Relaxed structures from a DFT study of Cp adsorbed on Al-terminated Al3Ta(110)

They can include metastable forms and reference structures, such as a clean host or a free molecule. Learned potentials proposed many of the starting structures, and made any amorphous part.

A slab (Al66C5H5Ta18), relaxed in rev-vdW-DF2 with the first 48 atoms held:
94
Lattice="10.8783 0 0 -2.7196 12.8247 0 0 0 25" pbc="T T F"
Al 1.36 2.138 6
Al 4.079 2.138 6
Al 6.799 2.138 6
Al 9.518 2.138 6
Al -1.36 6.412 6
Al 1.36 6.412 6
Al 4.079 6.412 6
Al 6.799 6.412 6
Al -1.36 10.687 6
Al 1.36 10.687 6
Al 4.079 10.687 6
Al 6.799 10.687 6
Al 0 0 7.36
Ta 2.72 0 7.36
Al 5.439 0 7.36
Ta 8.159 0 7.36
Ta 0 4.275 7.36
Al 2.72 4.275 7.36
Ta 5.439 4.275 7.36
Al 8.159 4.275 7.36
Al 0 8.55 7.36
Ta 2.72 8.55 7.36
Al 5.439 8.55 7.36
Ta 8.159 8.55 7.36
Al 1.36 2.138 8.72
Al 4.079 2.138 8.72
Al 6.799 2.138 8.72
Al 9.518 2.138 8.72
Al -1.36 6.412 8.72
Al 1.36 6.412 8.72
Al 4.079 6.412 8.72
Al 6.799 6.412 8.72
Al -1.36 10.687 8.72
Al 1.36 10.687 8.72
Al 4.079 10.687 8.72
Al 6.799 10.687 8.72
Ta 0 0 10.079
Al 2.72 0 10.079
Ta 5.439 0 10.079
Al 8.159 0 10.079
Al 0 4.275 10.079
Ta 2.72 4.275 10.079
Al 5.439 4.275 10.079
Ta 8.159 4.275 10.079
Ta 0 8.55 10.079
Al 2.72 8.55 10.079
Ta 5.439 8.55 10.079
Al 8.159 8.55 10.079
Al 1.361 2.14 11.413
Al 4.078 2.135 11.413
Al 6.8 2.137 11.412
Al 9.517 2.141 11.414
Al -1.359 6.411 11.44
Al 1.359 6.411 11.438
Al 4.076 6.415 11.399
Al 6.802 6.416 11.4
Al -1.358 10.681 11.414
Al 1.359 10.682 11.412
Al 4.081 10.691 11.413
Al 6.798 10.691 11.411
Ta 8.158 0.004 12.789
Ta 0.001 4.296 12.773
Ta 5.438 4.273 12.788
Ta 2.725 8.54 12.781
Ta 8.153 8.543 12.779
Ta 0.001 12.818 12.796
Al 0 0.001 13.007
Al 2.715 4.289 13.004
Al 8.164 4.296 13.008
Al -0.001 8.492 12.992
Al 5.439 8.563 12.984
Al 2.72 12.82 13.001
Al 1.347 2.153 14.049
Al 9.53 2.155 14.049
Al 4.089 6.431 14.021
Al 6.787 6.431 14.023
Al -1.362 10.669 14.05
Al 1.361 10.671 14.048
Al 4.079 10.679 14.049
Al 6.802 10.68 14.049
Al 4.074 2.137 14.051
Al 6.806 2.14 14.05
Al 1.364 6.38 14.2
Al 9.513 6.391 14.209
H 0.267 8.286 16.238
C 0.149 7.209 16.349
C 1.195 6.263 16.529
C -1.097 6.51 16.458
H 8.828 7.006 16.642
H 2.24 6.523 16.698
C 0.59 4.994 16.816
C -0.788 5.144 16.784
H 9.355 4.354 16.929
H 1.132 4.066 16.987

A slab (Al66C5H5Ta18), relaxed in rev-vdW-DF2 with the first 48 atoms held:
94
Lattice="10.8783 0 0 -2.7196 12.8247 0 0 0 25" pbc="T T F"
Al 1.36 2.138 6
Al 4.079 2.138 6
Al 6.799 2.138 6
Al 9.518 2.138 6
Al -1.36 6.412 6
Al 1.36 6.412 6
Al 4.079 6.412 6
Al 6.799 6.412 6
Al -1.36 10.687 6
Al 1.36 10.687 6
Al 4.079 10.687 6
Al 6.799 10.687 6
Al 0 0 7.36
Ta 2.72 0 7.36
Al 5.439 0 7.36
Ta 8.159 0 7.36
Ta 0 4.275 7.36
Al 2.72 4.275 7.36
Ta 5.439 4.275 7.36
Al 8.159 4.275 7.36
Al 0 8.55 7.36
Ta 2.72 8.55 7.36
Al 5.439 8.55 7.36
Ta 8.159 8.55 7.36
Al 1.36 2.138 8.72
Al 4.079 2.138 8.72
Al 6.799 2.138 8.72
Al 9.518 2.138 8.72
Al -1.36 6.412 8.72
Al 1.36 6.412 8.72
Al 4.079 6.412 8.72
Al 6.799 6.412 8.72
Al -1.36 10.687 8.72
Al 1.36 10.687 8.72
Al 4.079 10.687 8.72
Al 6.799 10.687 8.72
Ta 0 0 10.079
Al 2.72 0 10.079
Ta 5.439 0 10.079
Al 8.159 0 10.079
Al 0 4.275 10.079
Ta 2.72 4.275 10.079
Al 5.439 4.275 10.079
Ta 8.159 4.275 10.079
Ta 0 8.55 10.079
Al 2.72 8.55 10.079
Ta 5.439 8.55 10.079
Al 8.159 8.55 10.079
Al 1.36 2.135 11.431
Al 4.079 2.136 11.431
Al 6.797 2.14 11.405
Al 9.52 2.14 11.406
Al -1.361 6.416 11.412
Al 1.361 6.41 11.411
Al 4.079 6.409 11.411
Al 6.8 6.415 11.414
Al -1.362 10.692 11.414
Al 1.362 10.691 11.412
Al 4.079 10.684 11.412
Al 6.799 10.685 11.412
Ta 2.721 0.006 12.75
Ta -0.009 4.272 12.776
Ta 5.446 4.271 12.777
Ta 2.722 8.541 12.795
Ta 8.156 8.552 12.788
Ta 5.438 12.821 12.785
Al 0.01 0.022 13.016
Al 5.431 0.018 13.015
Al 2.718 4.218 13.02
Al 8.159 4.281 12.989
Al 5.44 8.546 13
Al -0.001 8.552 13.005
Al 6.805 2.15 14.031
Al 9.512 2.152 14.032
Al -1.357 6.405 14.049
Al 1.356 6.399 14.043
Al 4.079 6.4 14.043
Al 6.799 6.405 14.05
Al -1.349 10.705 14.048
Al 1.347 10.703 14.047
Al 4.074 10.687 14.047
Al 6.807 10.69 14.048
Al 1.355 2.129 14.188
Al 4.085 2.127 14.181
C 1.969 1.998 16.354
C 3.435 1.954 16.361
H 4.006 1.028 16.475
H 1.347 1.109 16.503
C 3.88 3.244 16.742
C 1.603 3.317 16.74
H 4.923 3.55 16.824
H 0.582 3.687 16.815
C 2.765 4.081 16.93
H 2.798 5.144 17.163

A slab (Al66C5H5Ta18), relaxed in rev-vdW-DF2 with the first 48 atoms held:
94
Lattice="10.8783 0 0 -2.7196 12.8247 0 0 0 25" pbc="T T F"
Al 1.36 2.138 6
Al 4.079 2.138 6
Al 6.799 2.138 6
Al 9.518 2.138 6
Al -1.36 6.412 6
Al 1.36 6.412 6
Al 4.079 6.412 6
Al 6.799 6.412 6
Al -1.36 10.687 6
Al 1.36 10.687 6
Al 4.079 10.687 6
Al 6.799 10.687 6
Al 0 0 7.36
Ta 2.72 0 7.36
Al 5.439 0 7.36
Ta 8.159 0 7.36
Ta 0 4.275 7.36
Al 2.72 4.275 7.36
Ta 5.439 4.275 7.36
Al 8.159 4.275 7.36
Al 0 8.55 7.36
Ta 2.72 8.55 7.36
Al 5.439 8.55 7.36
Ta 8.159 8.55 7.36
Al 1.36 2.138 8.72
Al 4.079 2.138 8.72
Al 6.799 2.138 8.72
Al 9.518 2.138 8.72
Al -1.36 6.412 8.72
Al 1.36 6.412 8.72
Al 4.079 6.412 8.72
Al 6.799 6.412 8.72
Al -1.36 10.687 8.72
Al 1.36 10.687 8.72
Al 4.079 10.687 8.72
Al 6.799 10.687 8.72
Ta 0 0 10.079
Al 2.72 0 10.079
Ta 5.439 0 10.079
Al 8.159 0 10.079
Al 0 4.275 10.079
Ta 2.72 4.275 10.079
Al 5.439 4.275 10.079
Ta 8.159 4.275 10.079
Ta 0 8.55 10.079
Al 2.72 8.55 10.079
Ta 5.439 8.55 10.079
Al 8.159 8.55 10.079
Al 1.357 2.14 11.399
Al 4.082 2.141 11.4
Al 6.8 2.136 11.439
Al 9.517 2.136 11.439
Al 1.361 6.416 11.413
Al 4.079 6.416 11.411
Al 6.801 6.406 11.414
Al 9.517 6.407 11.413
Al -1.361 10.685 11.413
Al 1.361 10.687 11.412
Al 4.078 10.691 11.414
Al 6.8 10.69 11.413
Ta 8.16 0.021 12.773
Ta 0.005 4.265 12.781
Ta 5.434 4.268 12.779
Ta 8.16 8.543 12.796
Ta 2.719 8.554 12.789
Ta -0.002 12.823 12.788
Al 5.444 0.021 13.007
Al 10.874 0.014 13.004
Al 8.158 4.217 12.993
Al 2.72 4.288 12.984
Al 0 8.545 13.001
Al 5.439 8.55 13.007
Al 1.369 2.156 14.021
Al 4.067 2.156 14.022
Al 1.359 6.404 14.049
Al 4.082 6.405 14.049
Al 6.796 6.394 14.05
Al 9.519 6.396 14.048
Al 4.09 10.705 14.048
Al 6.786 10.703 14.048
Al -1.366 10.686 14.051
Al 1.367 10.69 14.05
Al 6.793 2.114 14.209
Al 9.523 2.106 14.201
H 8.363 4.016 16.24
C 8.273 2.936 16.351
C 9.345 2.016 16.521
C 7.048 2.205 16.466
H 10.382 2.305 16.694
H 6.081 2.675 16.651
C 8.774 0.732 16.811
C 7.393 0.846 16.786
H 6.678 0.038 16.932
H 6.621 12.642 16.977

A slab (Al66C5H5Ta18), relaxed in rev-vdW-DF2 with the first 48 atoms held:
94
Lattice="10.8783 0 0 -2.7196 12.8247 0 0 0 25" pbc="T T F"
Al 1.36 2.138 6
Al 4.079 2.138 6
Al 6.799 2.138 6
Al 9.518 2.138 6
Al -1.36 6.412 6
Al 1.36 6.412 6
Al 4.079 6.412 6
Al 6.799 6.412 6
Al -1.36 10.687 6
Al 1.36 10.687 6
Al 4.079 10.687 6
Al 6.799 10.687 6
Al 0 0 7.36
Ta 2.72 0 7.36
Al 5.439 0 7.36
Ta 8.159 0 7.36
Ta 0 4.275 7.36
Al 2.72 4.275 7.36
Ta 5.439 4.275 7.36
Al 8.159 4.275 7.36
Al 0 8.55 7.36
Ta 2.72 8.55 7.36
Al 5.439 8.55 7.36
Ta 8.159 8.55 7.36
Al 1.36 2.138 8.72
Al 4.079 2.138 8.72
Al 6.799 2.138 8.72
Al 9.518 2.138 8.72
Al -1.36 6.412 8.72
Al 1.36 6.412 8.72
Al 4.079 6.412 8.72
Al 6.799 6.412 8.72
Al -1.36 10.687 8.72
Al 1.36 10.687 8.72
Al 4.079 10.687 8.72
Al 6.799 10.687 8.72
Ta 0 0 10.079
Al 2.72 0 10.079
Ta 5.439 0 10.079
Al 8.159 0 10.079
Al 0 4.275 10.079
Ta 2.72 4.275 10.079
Al 5.439 4.275 10.079
Ta 8.159 4.275 10.079
Ta 0 8.55 10.079
Al 2.72 8.55 10.079
Ta 5.439 8.55 10.079
Al 8.159 8.55 10.079
Al 1.357 2.14 11.399
Al 4.082 2.141 11.4
Al 6.8 2.136 11.437
Al 9.517 2.136 11.441
Al 1.361 6.416 11.413
Al 4.079 6.416 11.411
Al 6.8 6.407 11.413
Al 9.517 6.406 11.414
Al -1.361 10.685 11.413
Al 1.361 10.686 11.412
Al 4.078 10.691 11.413
Al 6.8 10.69 11.413
Ta 8.16 0.021 12.773
Ta 0.006 4.266 12.779
Ta 5.434 4.267 12.781
Ta 8.16 8.543 12.796
Ta 2.719 8.554 12.789
Ta -0.001 12.823 12.788
Al 5.443 0.017 13.003
Al 10.873 0.018 13.008
Al 8.159 4.217 12.992
Al 2.72 4.288 12.984
Al 0 8.545 13.002
Al 5.439 8.551 13.006
Al 1.372 2.155 14.022
Al 4.07 2.157 14.022
Al 1.359 6.404 14.049
Al 4.083 6.405 14.049
Al 6.796 6.397 14.047
Al 4.091 10.705 14.048
Al 6.787 10.703 14.049
Al 9.519 6.394 14.05
Al -1.366 10.687 14.05
Al 1.367 10.69 14.051
Al 6.795 2.104 14.201
Al 9.525 2.116 14.208
H 7.877 4.005 16.242
C 8.004 2.929 16.351
C 6.965 1.974 16.531
C 9.255 2.239 16.457
H 10.205 2.742 16.639
H 5.918 2.225 16.7
C 7.58 0.71 16.814
C 8.957 0.87 16.781
H 9.699 0.086 16.923
H 4.326 12.602 16.983

A slab (Al66C5H5Ta18), relaxed in rev-vdW-DF2 with the first 48 atoms held:
94
Lattice="10.8783 0 0 -2.7196 12.8247 0 0 0 25" pbc="T T F"
Al 1.36 2.138 6
Al 4.079 2.138 6
Al 6.799 2.138 6
Al 9.518 2.138 6
Al -1.36 6.412 6
Al 1.36 6.412 6
Al 4.079 6.412 6
Al 6.799 6.412 6
Al -1.36 10.687 6
Al 1.36 10.687 6
Al 4.079 10.687 6
Al 6.799 10.687 6
Al 0 0 7.36
Ta 2.72 0 7.36
Al 5.439 0 7.36
Ta 8.159 0 7.36
Ta 0 4.275 7.36
Al 2.72 4.275 7.36
Ta 5.439 4.275 7.36
Al 8.159 4.275 7.36
Al 0 8.55 7.36
Ta 2.72 8.55 7.36
Al 5.439 8.55 7.36
Ta 8.159 8.55 7.36
Al 1.36 2.138 8.72
Al 4.079 2.138 8.72
Al 6.799 2.138 8.72
Al 9.518 2.138 8.72
Al -1.36 6.412 8.72
Al 1.36 6.412 8.72
Al 4.079 6.412 8.72
Al 6.799 6.412 8.72
Al -1.36 10.687 8.72
Al 1.36 10.687 8.72
Al 4.079 10.687 8.72
Al 6.799 10.687 8.72
Ta 0 0 10.079
Al 2.72 0 10.079
Ta 5.439 0 10.079
Al 8.159 0 10.079
Al 0 4.275 10.079
Ta 2.72 4.275 10.079
Al 5.439 4.275 10.079
Ta 8.159 4.275 10.079
Ta 0 8.55 10.079
Al 2.72 8.55 10.079
Ta 5.439 8.55 10.079
Al 8.159 8.55 10.079
Al 1.358 2.138 11.412
Al 4.081 2.139 11.413
Al 6.798 2.135 11.413
Al 9.52 2.134 11.414
Al -1.359 6.409 11.411
Al 1.359 6.409 11.413
Al 4.08 6.418 11.413
Al 6.797 6.418 11.414
Al -1.363 10.684 11.4
Al 1.363 10.684 11.399
Al 4.08 10.689 11.439
Al 6.798 10.688 11.44
Ta 2.721 0.002 12.788
Ta 0 4.271 12.789
Ta 5.438 4.282 12.796
Ta 2.714 8.559 12.78
Ta 8.164 8.557 12.779
Ta 5.438 12.803 12.773
Al 2.719 4.279 13.001
Al 8.159 4.274 13.007
Al 0 8.537 12.984
Al 5.44 8.608 12.992
Al 2.724 12.81 13.004
Al 8.153 12.804 13.007
Al 6.811 2.122 14.049
Al 9.507 2.12 14.049
Al 1.36 6.42 14.049
Al 4.079 6.429 14.048
Al 6.801 6.43 14.05
Al 9.515 6.42 14.049
Al -1.348 10.669 14.022
Al 1.35 10.668 14.021
Al 1.353 2.135 14.05
Al 4.085 2.138 14.051
Al 4.075 10.718 14.201
Al 6.805 10.71 14.209
H 5.228 8.807 16.239
C 5.321 9.887 16.351
C 6.548 10.614 16.465
C 4.252 10.809 16.522
H 7.513 10.141 16.65
H 3.214 10.523 16.694
C 6.207 11.974 16.786
C 4.826 12.092 16.811
H 6.924 12.78 16.932
H 6.982 0.182 16.978
